Relaxed structures: R-3c LaCuO3(01-12) on P4/nmm SmSF(001)

1 cell of LaCuO3(01-12) on 2 of SmSF(001), with [2-1-10] along [110]; the film is strained by +1.2% and +0.0% in the plane and −0.3% along its normal. The learned potential PET-MAD placed the film on the substrate, for up to three pairs of terminations. DFT then relaxed up to 6 Å on each side of the interface, with the rest of the substrate held and the rest of the film rigid, and the same atoms of each slab alone.

The interface (6 Cu, 12 F, 6 La, 18 O, 12 S and 12 Sm atoms), relaxed in r2SCAN+rVV10:
66
Lattice="3.8662 3.8662 0 -3.8662 3.8662 0 0 0 44.8" pbc="T T F"
S -1.927 3.867 7.129
S 1.939 3.867 7.129
Sm 0.008 1.929 8.058
Sm 0.008 5.796 8.058
F -1.93 1.934 9.563
F -3.859 3.866 9.563
F 0.007 3.866 9.563
F -1.93 5.8 9.563
Sm -1.935 3.866 11.086
Sm 1.931 3.866 11.086
S 0 1.933 11.891
S 0 5.799 11.891
S -1.933 3.866 13.91
S 1.933 3.866 13.91
Sm 0 1.933 14.768
Sm 0 5.799 14.768
F 0 0 16.327
F -1.933 1.933 16.327
F 1.933 1.933 16.327
F 0 3.866 16.327
Sm -1.933 3.866 17.886
Sm 1.933 3.866 17.886
S 0 1.933 18.745
S 0 5.799 18.745
S -1.933 3.866 20.764
S 1.933 3.866 20.764
Sm 0 1.933 21.712
Sm 0.001 5.8 21.712
F -1.932 2.009 23.172
F -3.79 3.867 23.173
F -0.077 3.867 23.168
F -1.931 5.722 23.168
Sm -1.932 3.867 24.538
S 0.025 1.957 25.729
S -0.002 5.791 25.732
Sm 1.954 3.881 26.611
Cu 0.022 1.955 28.076
O 3.819 3.895 28.123
O 1.963 5.706 28.136
Cu 0.038 5.835 28.078
O 1.963 2.083 28.264
O 0.121 3.897 28.261
La -1.894 3.893 29.829
O -0.094 1.859 30.017
O 0.153 5.974 30.018
La 1.988 3.905 30.061
O 0.145 3.904 31.83
O -1.92 5.68 31.8
Cu 0.022 1.98 31.939
Cu 0.003 5.827 31.939
O -1.924 2.083 32.114
O 3.742 3.904 32.13
La -1.949 3.93 33.756
La 1.914 3.925 33.757
O 0.19 2.165 33.872
O -0.183 5.652 33.872
O -3.752 3.917 35.642
O 1.928 5.733 35.648
Cu 0 2.008 35.804
Cu -0.03 5.844 35.804
O 1.92 2.133 36.008
O -0.155 3.925 36.011
La -2.103 3.911 37.452
La 1.935 4.079 37.452
O -0.154 1.719 37.873
O 0.251 6.001 37.873

The strained slab of R-3c LaCuO3(01-12) alone (6 Cu, 6 La and 18 O atoms), relaxed in r2SCAN+rVV10:
30
Lattice="3.8662 3.8662 0 -3.8662 3.8662 0 0 0 23.04" pbc="T T F"
Cu 0.017 1.956 6.619
Cu 0.025 5.83 6.619
O -1.913 1.941 6.789
O -3.827 3.893 6.789
O 1.953 1.968 6.856
O 0.012 3.894 6.857
La -1.914 3.887 8.387
La 1.96 3.894 8.386
O -0.084 1.876 8.672
O 0.103 5.934 8.672
O 0.172 3.906 10.424
O -1.924 5.675 10.428
Cu 0.018 1.981 10.513
Cu 0.001 5.83 10.514
O -1.927 2.096 10.72
O 3.751 3.908 10.722
La -1.949 3.933 12.311
La 1.914 3.928 12.312
O 0.19 2.168 12.427
O -0.183 5.655 12.427
O -3.752 3.92 14.197
O 1.927 5.736 14.203
Cu 0 2.011 14.358
Cu -0.031 5.847 14.358
O 1.92 2.136 14.563
O -0.155 3.928 14.566
La -2.103 3.914 16.007
La 1.935 4.082 16.007
O -0.154 1.722 16.427
O 0.251 6.004 16.428

The interface (6 Cu, 12 F, 6 La, 18 O, 12 S and 12 Sm atoms), relaxed in r2SCAN+rVV10:
66
Lattice="3.8662 3.8662 0 -3.8662 3.8662 0 0 0 44.8" pbc="T T F"
S -1.927 3.867 7.243
S 1.939 3.867 7.243
Sm 0.008 1.929 8.173
Sm 0.008 5.796 8.173
F -1.93 1.934 9.678
F -3.859 3.866 9.678
F 0.007 3.866 9.678
F -1.93 5.8 9.678
Sm -1.935 3.866 11.201
Sm 1.931 3.866 11.201
S 0 1.933 12.006
S 0 5.799 12.006
S -1.933 3.866 14.025
S 1.933 3.866 14.025
Sm 0 1.933 14.883
Sm 0 5.799 14.883
F 0 0 16.442
F -1.933 1.933 16.442
F 1.933 1.933 16.442
F 0 3.866 16.442
Sm -1.933 3.866 18.001
Sm 1.933 3.866 18.001
S 0 1.933 18.859
S 0 5.799 18.859
S -1.933 3.866 20.878
S 1.933 3.866 20.878
Sm 0.003 1.936 21.739
Sm -0.003 5.796 21.739
F -1.932 1.931 23.293
F -0.001 3.864 23.271
F -1.931 5.799 23.272
F 0.001 7.73 23.294
Sm -1.949 3.847 24.893
Sm 1.951 3.88 24.893
S 0.027 1.966 25.491
S -0.034 5.77 25.491
O -2.079 3.752 27.495
O 2.049 4.008 27.499
La 0.143 1.68 28.212
La 0.261 5.667 28.212
O 0.145 3.675 29.73
O -1.735 5.659 29.729
Cu -1.769 3.733 29.856
Cu 2.073 3.709 29.854
O -1.788 1.793 29.957
O -3.719 3.728 29.958
O 1.903 3.588 31.843
O -1.651 3.906 31.845
La 0.178 1.776 31.903
La 0.162 5.628 31.903
O -1.636 1.814 33.516
O 0.127 7.44 33.522
Cu 2.051 3.744 33.745
Cu -1.806 3.754 33.744
O 0.123 3.971 33.853
O -2.034 5.684 33.853
O -1.927 3.633 35.581
O 2.168 3.871 35.581
La 0.099 1.836 35.821
La 0.103 5.707 35.821
O 0.107 3.758 37.363
O -1.816 5.699 37.361
O -3.76 3.794 37.469
O 2.014 5.699 37.471
Cu -1.83 3.764 37.631
Cu 2.042 3.77 37.63

The strained slab of R-3c LaCuO3(01-12) alone (6 Cu, 6 La and 18 O atoms), relaxed in r2SCAN+rVV10:
30
Lattice="3.8662 3.8662 0 -3.8662 3.8662 0 0 0 23.04" pbc="T T F"
O -1.726 3.348 6.582
O 2.277 3.946 6.573
La 0.168 1.674 7.038
La 0.413 5.588 7.036
O -1.608 5.574 8.4
O 0.279 3.59 8.543
Cu 2.205 3.627 8.654
O -3.59 3.691 8.718
Cu -1.648 3.653 8.652
O -1.701 1.707 8.83
O 2.067 3.448 10.609
O -1.537 3.862 10.606
La 0.312 1.687 10.724
La 0.287 5.545 10.731
O -1.501 1.725 12.306
O 0.263 7.351 12.312
Cu -1.67 3.665 12.534
Cu 2.187 3.656 12.535
O 0.259 3.882 12.644
O -1.898 5.595 12.643
O -1.791 3.544 14.371
O 2.303 3.782 14.372
La 0.234 1.747 14.611
La 0.239 5.618 14.611
O 0.243 3.669 16.154
O -1.68 5.61 16.152
O -1.717 1.744 16.261
O -3.624 3.705 16.259
Cu -1.694 3.675 16.421
Cu 2.178 3.681 16.42
